Relaxed crystal structures

CaAg2S2 (P-3m1), relaxed in r2SCAN+rVV10:
{"group": "P-3m1", "cell": {"a": 4.153, "c": 6.822}, "sites": [["Ag", "2d", "1/3", "2/3", 0.3808], ["Ca", "1a", 0, 0, 0], ["S", "2d", "1/3", "2/3", 0.7759]]}

CaAg2S2 (I41/amd), relaxed in r2SCAN+rVV10:
{"group": "I4_1/amd", "origin": 2, "cell": {"a": 5.78, "c": 12.62}, "sites": [["Ca", "4a", 0, 0.75, 0.125], ["Ag", "8d", 0, 0, 0.5], ["S", "8e", 0, 0.25, 0.098]]}

CaAu2S2 (I41/amd), relaxed in r2SCAN+rVV10:
{"group": "I4_1/amd", "origin": 2, "cell": {"a": 5.927, "c": 12.369}, "sites": [["Ca", "4a", 0, 0.75, 0.125], ["Au", "8d", 0, 0, 0.5], ["S", "8e", 0, 0.25, 0.1055]]}

CaAg2S2 (P41212), relaxed in r2SCAN+rVV10:
{"group": "P4_12_12", "cell": {"a": 5.658, "c": 12.676}, "sites": [["Ag", "8b", 0.0762, 0.2705, 0.4049], ["Ca", "4a", 0.2633, 0.2633, 0], ["S", "8b", 0.2344, 0.2644, 0.2234]]}
